Relaxed structures from a DFT study of Sc(CH3NC(CH3)NCH2)(Me-amd)2 adsorbed on Al/Sc-terminated Al3Sc(111)

They can include metastable forms and reference structures, such as a clean host or a free molecule. Learned potentials proposed many of the starting structures, and made any amorphous part.

A slab (Al84C12H26N6Sc29), relaxed in rev-vdW-DF2 with the first 56 atoms held:
157
Lattice="15.3199 0 0 -7.66 13.2674 0 0 0 27.5" pbc="T T F"
Sc 0 0 6
Al 7.66 0 6
Al 2.736 0.948 6
Al 10.396 0.948 6
Sc 5.471 1.895 6
Al 13.131 1.895 6
Al 0.547 2.843 6
Al 8.207 2.843 6
Al 3.283 3.791 6
Sc 10.943 3.791 6
Al -1.641 4.738 6
Al 6.019 4.738 6
Sc 1.094 5.686 6
Al 8.754 5.686 6
Al -3.83 6.634 6
Al 3.83 6.634 6
Al -1.094 7.581 6
Sc 6.566 7.581 6
Al 1.641 8.529 6
Al 9.301 8.529 6
Sc -3.283 9.477 6
Al 4.377 9.477 6
Al -0.547 10.424 6
Al 7.113 10.424 6
Al -5.471 11.372 6
Sc 2.189 11.372 6
Al -2.736 12.32 6
Al 4.924 12.32 6
Al 6.019 0.316 8.364
Al 13.678 0.316 8.364
Al 1.094 1.264 8.364
Sc 8.754 1.264 8.364
Al 3.83 2.211 8.364
Al 11.49 2.211 8.364
Sc -1.094 3.159 8.364
Al 6.566 3.159 8.364
Al 1.641 4.107 8.364
Al 9.301 4.107 8.364
Sc 4.377 5.054 8.364
Al 12.037 5.054 8.364
Al -0.547 6.002 8.364
Al 7.113 6.002 8.364
Al 2.189 6.95 8.364
Sc 9.848 6.95 8.364
Al -2.736 7.897 8.364
Al 4.924 7.897 8.364
Sc 0 8.845 8.364
Al 7.66 8.845 8.364
Al -4.924 9.793 8.364
Al 2.736 9.793 8.364
Al -2.189 10.74 8.364
Sc 5.471 10.74 8.364
Al 0.547 11.688 8.364
Al 8.207 11.688 8.364
Sc -4.377 12.636 8.364
Al 3.283 12.636 8.364
Al -0.506 1.572 10.748
Sc 2.216 2.527 10.667
Al 12.581 3.515 10.718
Sc 7.649 4.428 10.708
Sc 3.29 8.23 10.715
Sc 8.756 10.098 10.72
Sc -1.089 12.006 10.737
Al 1.631 12.958 10.743
Al 4.363 0.598 10.769
Sc 12.054 0.67 10.793
Al 7.137 1.578 10.778
Al 9.803 2.493 10.774
Al 4.918 3.512 10.764
Al -0.001 4.424 10.783
Al 2.754 5.383 10.796
Al 10.372 5.394 10.751
Sc -2.177 6.323 10.766
Al 5.439 6.296 10.783
Al 0.563 7.275 10.811
Al 8.233 7.26 10.785
Al -4.398 8.193 10.769
Al -1.606 9.159 10.78
Al 6.009 9.209 10.783
Al 1.069 10.072 10.782
Al -3.842 11.087 10.778
Al 3.857 11.063 10.759
Al 6.577 12.003 10.809
Al -6 12.938 10.812
Sc 5.457 1.891 13.05
Al 0.641 2.83 12.986
Sc 10.876 3.765 13.025
Al 13.253 2.111 13.076
Sc 6.551 7.583 13.065
Sc -3.3 9.486 13.068
Sc 2.176 11.37 13.053
Al 4.873 12.217 13.109
Al 2.765 0.927 13.197
Al 8.143 2.854 13.224
Al 3.333 3.793 13.168
Al 3.832 6.623 13.222
Al 11.374 6.654 13.177
Al -1.064 7.672 13.193
Al -5.464 11.39 13.249
Al 7.687 0.037 13.274
Sc -0.025 0.062 13.307
Al 10.36 0.952 13.265
Al 5.99 4.743 13.269
Sc 1.071 5.644 13.26
Al 8.727 5.692 13.261
Al 1.635 8.532 13.28
Al 9.28 8.52 13.269
Al 4.375 9.479 13.279
Al -0.551 10.428 13.287
Al 7.091 10.421 13.257
Al -2.755 12.32 13.269
Al -1.781 4.841 13.379
C 11.309 2.036 14.942
N 12.748 1.779 15.01
H 11.105 3.109 15.172
N 14.596 0.557 15.504
Sc -0.468 3.024 15.585
N -1.658 5.07 15.57
N 0.615 5.152 15.595
H 10.736 1.493 15.711
C 13.312 0.834 15.791
H 11.607 4.767 15.875
H 2.66 4.873 15.934
H 3.012 2.194 15.953
H -6.612 12.849 16.037
C -0.537 5.65 16.061
H -3.221 6.445 16.062
H 2.131 6.547 16.185
C -2.907 5.404 16.258
C 1.842 5.491 16.328
H 7.24 11.903 16.38
C 7.67 12.919 16.394
H 4.422 12.515 16.489
C 12.557 0.16 16.894
N 1.194 2.491 16.921
C 2.598 2.148 16.972
H -1.492 7.308 17.049
C -0.582 6.703 17.129
H 0.29 7.363 17.052
H 11.767 0.805 17.297
H 2.771 1.121 17.345
H -2.823 5.251 17.346
H 0.037 0.021 17.434
H 1.739 5.288 17.409
H 3.187 2.842 17.6
N -0.848 2.888 17.748
H 5.564 13.128 17.709
C 0.436 2.574 18.007
H -0.569 6.232 18.127
H 12.503 3.132 18.382
C 13.504 2.993 18.814
H 2.004 2.129 19.439
C 0.93 2.339 19.411
H 13.461 2.089 19.451
H -1.628 3.854 19.486
H 0.395 1.491 19.867
H 0.723 3.218 20.042

A slab (Al84C12H26N6Sc29), relaxed in rev-vdW-DF2 with the first 56 atoms held:
157
Lattice="15.3199 0 0 -7.66 13.2674 0 0 0 27.5" pbc="T T F"
Sc 0 0 6
Al 7.66 0 6
Al 2.736 0.948 6
Al 10.396 0.948 6
Sc 5.471 1.895 6
Al 13.131 1.895 6
Al 0.547 2.843 6
Al 8.207 2.843 6
Al 3.283 3.791 6
Sc 10.943 3.791 6
Al -1.641 4.738 6
Al 6.019 4.738 6
Sc 1.094 5.686 6
Al 8.754 5.686 6
Al -3.83 6.634 6
Al 3.83 6.634 6
Al -1.094 7.581 6
Sc 6.566 7.581 6
Al 1.641 8.529 6
Al 9.301 8.529 6
Sc -3.283 9.477 6
Al 4.377 9.477 6
Al -0.547 10.424 6
Al 7.113 10.424 6
Al -5.471 11.372 6
Sc 2.189 11.372 6
Al -2.736 12.32 6
Al 4.924 12.32 6
Al 6.019 0.316 8.364
Al 13.678 0.316 8.364
Al 1.094 1.264 8.364
Sc 8.754 1.264 8.364
Al 3.83 2.211 8.364
Al 11.49 2.211 8.364
Sc -1.094 3.159 8.364
Al 6.566 3.159 8.364
Al 1.641 4.107 8.364
Al 9.301 4.107 8.364
Sc 4.377 5.054 8.364
Al 12.037 5.054 8.364
Al -0.547 6.002 8.364
Al 7.113 6.002 8.364
Al 2.189 6.95 8.364
Sc 9.848 6.95 8.364
Al -2.736 7.897 8.364
Al 4.924 7.897 8.364
Sc 0 8.845 8.364
Al 7.66 8.845 8.364
Al -4.924 9.793 8.364
Al 2.736 9.793 8.364
Al -2.189 10.74 8.364
Sc 5.471 10.74 8.364
Al 0.547 11.688 8.364
Al 8.207 11.688 8.364
Sc -4.377 12.636 8.364
Al 3.283 12.636 8.364
Sc 12.039 0.637 10.726
Sc 2.166 2.514 10.69
Al 4.896 3.445 10.748
Al 10.391 5.389 10.749
Sc -2.211 6.323 10.73
Al 5.443 6.338 10.746
Sc 3.286 8.234 10.686
Sc 8.766 10.123 10.71
Sc -1.081 11.991 10.711
Al 4.378 0.608 10.795
Al -0.568 1.608 10.769
Al 7.118 1.567 10.794
Al 9.84 2.519 10.756
Al 12.633 3.471 10.787
Al -0.013 4.438 10.827
Sc 7.633 4.434 10.788
Al 2.743 5.377 10.807
Al 0.541 7.261 10.826
Al 8.252 7.267 10.803
Al -4.397 8.202 10.784
Al -1.593 9.142 10.787
Al 6.035 9.191 10.763
Al 1.076 10.08 10.775
Al -3.828 11.093 10.778
Al 3.871 11.067 10.769
Al 6.548 11.986 10.778
Al -5.977 12.94 10.771
Al 1.632 12.995 10.779
Al 3.249 3.712 13.036
Al 8.323 2.785 13.095
Sc 10.954 3.808 13.061
Al 5.811 4.765 13.081
Al 3.847 6.73 13.107
Sc 6.606 7.582 13.095
Sc -3.26 9.486 13.067
Sc 2.207 11.378 13.057
Sc 7.661 13.261 13.056
Al 2.735 0.892 13.178
Al 0.481 2.812 13.157
Al 1.636 8.571 13.182
Al 9.336 8.578 13.228
Al 4.415 9.536 13.17
Al -2.744 12.308 13.221
Al 0.047 13.258 13.219
Al 10.407 0.95 13.286
Sc 5.483 1.915 13.285
Al 13.133 1.912 13.294
Al -1.637 4.737 13.279
Al 8.764 5.727 13.281
Al 11.446 6.65 13.276
Al -1.088 7.593 13.261
Al -0.525 10.41 13.265
Al 7.118 10.43 13.262
Al -5.445 11.388 13.258
Al 4.944 12.311 13.268
Sc 1.161 5.673 13.387
N 6.351 4.85 14.983
C 7.274 5.993 14.952
H 6.722 6.922 15.247
N 5.949 2.632 15.404
Sc 3.955 4.955 15.645
N 1.701 5.496 15.666
H 8.075 5.912 15.704
C 6.556 3.758 15.772
H 4.089 8.595 15.763
H 5.422 0.657 15.875
H 1.572 7.572 15.954
H 1.454 1.508 16.13
N 2.418 3.398 16.091
C 1.445 4.267 16.24
C 6.02 1.477 16.305
H 0.051 6.732 16.306
H 7.052 1.101 16.412
H 3.207 1.486 16.37
C 1.15 6.656 16.39
C 2.294 2.048 16.604
H 8.499 3.625 16.638
H -0.616 4.676 16.729
H -0.15 2.959 16.833
N 4.436 6.798 16.76
C 4.413 8.245 16.754
H 5.412 8.689 16.937
C 7.466 3.849 16.96
C 0.189 3.988 17.015
H 5.613 1.702 17.305
H 7.448 4.855 17.397
H 1.421 6.63 17.462
H 3.714 8.668 17.5
H 2.139 2.033 17.699
H 7.194 3.122 17.733
N 4.491 4.801 17.772
C 4.574 6.131 17.906
H 0.374 4.093 18.098
H 4.235 2.908 18.6
C 4.47 3.93 18.925
H 5.469 7.672 19.115
C 4.778 6.825 19.229
H 5.443 3.888 19.453
H 3.823 7.236 19.595
H 3.704 4.217 19.67
H 5.171 6.144 19.992

A slab (Al84C12H26N6Sc29), relaxed in rev-vdW-DF2 with the first 56 atoms held:
157
Lattice="15.3199 0 0 -7.66 13.2674 0 0 0 27.5" pbc="T T F"
Sc 0 0 6
Al 7.66 0 6
Al 2.736 0.948 6
Al 10.396 0.948 6
Sc 5.471 1.895 6
Al 13.131 1.895 6
Al 0.547 2.843 6
Al 8.207 2.843 6
Al 3.283 3.791 6
Sc 10.943 3.791 6
Al -1.641 4.738 6
Al 6.019 4.738 6
Sc 1.094 5.686 6
Al 8.754 5.686 6
Al -3.83 6.634 6
Al 3.83 6.634 6
Al -1.094 7.581 6
Sc 6.566 7.581 6
Al 1.641 8.529 6
Al 9.301 8.529 6
Sc -3.283 9.477 6
Al 4.377 9.477 6
Al -0.547 10.424 6
Al 7.113 10.424 6
Al -5.471 11.372 6
Sc 2.189 11.372 6
Al -2.736 12.32 6
Al 4.924 12.32 6
Al 6.019 0.316 8.364
Al 13.678 0.316 8.364
Al 1.094 1.264 8.364
Sc 8.754 1.264 8.364
Al 3.83 2.211 8.364
Al 11.49 2.211 8.364
Sc -1.094 3.159 8.364
Al 6.566 3.159 8.364
Al 1.641 4.107 8.364
Al 9.301 4.107 8.364
Sc 4.377 5.054 8.364
Al 12.037 5.054 8.364
Al -0.547 6.002 8.364
Al 7.113 6.002 8.364
Al 2.189 6.95 8.364
Sc 9.848 6.95 8.364
Al -2.736 7.897 8.364
Al 4.924 7.897 8.364
Sc 0 8.845 8.364
Al 7.66 8.845 8.364
Al -4.924 9.793 8.364
Al 2.736 9.793 8.364
Al -2.189 10.74 8.364
Sc 5.471 10.74 8.364
Al 0.547 11.688 8.364
Al 8.207 11.688 8.364
Sc -4.377 12.636 8.364
Al 3.283 12.636 8.364
Sc 12.039 0.649 10.702
Sc 2.192 2.53 10.72
Al 4.915 3.466 10.727
Sc 7.664 4.428 10.723
Al 2.739 5.35 10.738
Sc -2.189 6.329 10.721
Sc 3.294 8.195 10.72
Al 6.03 9.135 10.727
Al 3.832 11.079 10.749
Sc -1.1 12.007 10.72
Al 4.349 0.592 10.765
Al -0.547 1.598 10.78
Al 7.157 1.57 10.776
Al 9.825 2.504 10.779
Al 12.629 3.479 10.775
Al -0.032 4.405 10.755
Al 10.4 5.395 10.755
Al 5.438 6.263 10.825
Al 0.538 7.295 10.769
Al 8.214 7.275 10.782
Al -4.416 8.184 10.791
Al -1.6 9.161 10.784
Al 1.093 10.106 10.814
Sc 8.728 10.124 10.798
Al -3.846 11.078 10.768
Al 6.55 11.997 10.797
Al -6.015 12.954 10.799
Al 1.635 12.959 10.812
Al 4.417 9.557 12.936
Sc 5.483 1.869 13.03
Sc 1.069 5.679 13.042
Al 0.516 2.892 13.147
Sc 10.961 3.798 13.059
Al 6.038 4.642 13.144
Al 8.882 5.705 13.118
Sc -3.277 9.474 13.067
Al 4.952 12.386 13.079
Al 2.797 0.943 13.18
Al 10.37 0.997 13.203
Al 13.149 1.953 13.213
Al 3.309 3.81 13.21
Sc 6.487 7.509 13.199
Al 1.604 8.487 13.194
Al -0.553 10.4 13.221
Al -5.382 11.408 13.202
Sc 0.022 0.001 13.275
Al 7.676 0.012 13.27
Al 8.2 2.839 13.27
Al -1.644 4.742 13.278
Al -3.82 6.643 13.275
Al 3.697 6.634 13.266
Al -1.088 7.603 13.272
Al 9.306 8.471 13.252
Sc 2.245 11.372 13.306
Al -2.725 12.319 13.295
Al 7.129 10.4 13.534
C 5.925 5.817 14.919
N 5.071 7.019 14.855
H 5.407 4.941 15.35
Sc 4.753 10.731 15.421
H 0.744 1.585 15.5
H 6.821 5.994 15.546
N 7.828 12.832 15.519
N 7.147 10.595 15.627
H 7.135 8.496 15.72
N 2.536 11.262 15.704
H 1.352 9.537 15.924
H 0.409 11.033 15.985
C 4.577 7.46 16.066
C 0.732 0.737 16.201
H 12.05 1.488 16.219
C 7.662 11.738 16.222
N 4.462 8.745 16.333
C 7.503 9.338 16.32
C 1.369 10.577 16.285
C 2.894 12.425 16.337
H 8.598 9.22 16.404
N 4.194 12.65 16.363
H 1.773 0.558 16.52
H 3.908 5.48 16.58
H 0.87 13.114 16.645
H 9.772 1.119 16.706
H 13.463 0.615 16.832
C 12.37 0.644 16.858
C 9.549 0.076 16.977
H 0.138 1.055 17.076
C 4.169 6.421 17.08
H 7.055 9.247 17.325
H 1.412 10.563 17.39
H 3.3 6.758 17.66
C 4.019 9.13 17.674
C 8.061 11.658 17.676
H 4.985 6.212 17.792
H 4.098 10.23 17.787
H -6.259 11.198 17.764
H 12.046 0.849 17.894
H 2.966 8.873 17.873
H 9.595 0.001 18.077
H -7.21 12.645 18.143
H 7.366 11.035 18.253
H 4.646 8.683 18.463

A slab (Al84C12H26N6Sc29), relaxed in rev-vdW-DF2 with the first 56 atoms held:
157
Lattice="15.3199 0 0 -7.66 13.2674 0 0 0 27.5" pbc="T T F"
Sc 0 0 6
Al 7.66 0 6
Al 2.736 0.948 6
Al 10.396 0.948 6
Sc 5.471 1.895 6
Al 13.131 1.895 6
Al 0.547 2.843 6
Al 8.207 2.843 6
Al 3.283 3.791 6
Sc 10.943 3.791 6
Al -1.641 4.738 6
Al 6.019 4.738 6
Sc 1.094 5.686 6
Al 8.754 5.686 6
Al -3.83 6.634 6
Al 3.83 6.634 6
Al -1.094 7.581 6
Sc 6.566 7.581 6
Al 1.641 8.529 6
Al 9.301 8.529 6
Sc -3.283 9.477 6
Al 4.377 9.477 6
Al -0.547 10.424 6
Al 7.113 10.424 6
Al -5.471 11.372 6
Sc 2.189 11.372 6
Al -2.736 12.32 6
Al 4.924 12.32 6
Al 6.019 0.316 8.364
Al 13.678 0.316 8.364
Al 1.094 1.264 8.364
Sc 8.754 1.264 8.364
Al 3.83 2.211 8.364
Al 11.49 2.211 8.364
Sc -1.094 3.159 8.364
Al 6.566 3.159 8.364
Al 1.641 4.107 8.364
Al 9.301 4.107 8.364
Sc 4.377 5.054 8.364
Al 12.037 5.054 8.364
Al -0.547 6.002 8.364
Al 7.113 6.002 8.364
Al 2.189 6.95 8.364
Sc 9.848 6.95 8.364
Al -2.736 7.897 8.364
Al 4.924 7.897 8.364
Sc 0 8.845 8.364
Al 7.66 8.845 8.364
Al -4.924 9.793 8.364
Al 2.736 9.793 8.364
Al -2.189 10.74 8.364
Sc 5.471 10.74 8.364
Al 0.547 11.688 8.364
Al 8.207 11.688 8.364
Sc -4.377 12.636 8.364
Al 3.283 12.636 8.364
Al -0.543 1.546 10.711
Al 4.962 3.487 10.717
Sc 7.672 4.427 10.719
Al 10.377 5.408 10.747
Sc -2.197 6.309 10.721
Sc 3.293 8.23 10.701
Sc 8.759 10.105 10.719
Sc -1.085 11.987 10.721
Al 4.374 0.591 10.793
Sc 12.05 0.649 10.795
Al 7.154 1.569 10.78
Sc 2.215 2.52 10.775
Al 9.828 2.506 10.752
Al 12.627 3.476 10.762
Al -0.011 4.431 10.783
Al 2.736 5.399 10.779
Al 5.442 6.286 10.791
Al 0.552 7.256 10.834
Al 8.24 7.264 10.778
Al -4.394 8.192 10.775
Al -1.599 9.136 10.789
Al 6.014 9.197 10.777
Al 1.073 10.069 10.784
Al -3.835 11.079 10.784
Al 3.863 11.058 10.775
Al 6.555 11.986 10.798
Al -6.009 12.926 10.781
Al 1.635 12.974 10.771
Al 0.436 2.767 12.911
Sc 10.897 3.805 13.004
Al 3.46 3.902 12.981
Sc 5.479 1.91 13.067
Sc 6.573 7.586 13.065
Sc -3.282 9.465 13.072
Sc 2.17 11.356 13.068
Sc 15.265 0.013 13.249
Al 10.303 0.96 13.202
Al -1.707 4.717 13.21
Al 11.448 6.64 13.24
Al 3.856 6.659 13.22
Al -1.091 7.575 13.25
Al 1.628 8.508 13.246
Al 7.087 10.404 13.23
Al -5.449 11.397 13.187
Al 4.889 12.231 13.189
Al -2.732 12.316 13.224
Al 7.651 0.011 13.275
Al 2.752 0.937 13.311
Al 8.194 2.834 13.258
Al 6.054 4.756 13.281
Al 8.76 5.713 13.273
Al 9.302 8.524 13.272
Al 4.378 9.474 13.265
Al -0.547 10.385 13.26
Al 13.06 1.957 13.44
Sc 1.102 5.566 13.367
C 2.908 1.683 15.312
N 14.933 0.377 15.55
N 13.089 1.75 15.507
N 1.966 2.742 15.478
H 3.937 1.946 15.618
N 1.207 4.869 15.557
Sc -0.228 3.027 15.69
H 11.6 3.202 15.725
C 2.265 4.003 15.773
H -6.301 12.504 15.814
H 2.609 0.799 15.893
H 11.021 1.541 16.021
C 13.743 0.697 16.065
H 3.855 5.423 16.127
H -2.667 5.745 16.051
C 11.868 2.231 16.171
H 0.224 6.619 16.162
H 1.993 6.73 16.291
H 7.554 11.661 16.31
C -7.272 12.648 16.304
H 4.325 3.727 16.387
C 1.13 6.054 16.423
C 3.506 4.446 16.493
N -1.45 4.343 16.998
C -2.376 5.45 17.07
H 5.679 12.148 17.121
H 12.029 2.4 17.247
C 5.513 13.227 17.243
H -7.1 12.967 17.347
H 12.1 0.136 17.358
H 1.065 5.776 17.492
H 3.274 4.547 17.568
H 12.014 5.192 17.615
H -1.942 6.342 17.562
N -0.048 2.818 17.846
C -0.883 3.845 18.09
H 13.683 0.272 18.169
H 1.584 1.648 18.386
C 0.811 2.264 18.868
H 1.336 3.035 19.462
C -1.149 4.4 19.465
H 0.27 1.611 19.582
H -2.231 4.526 19.619
H -0.697 5.4 19.567
H -0.751 3.756 20.257
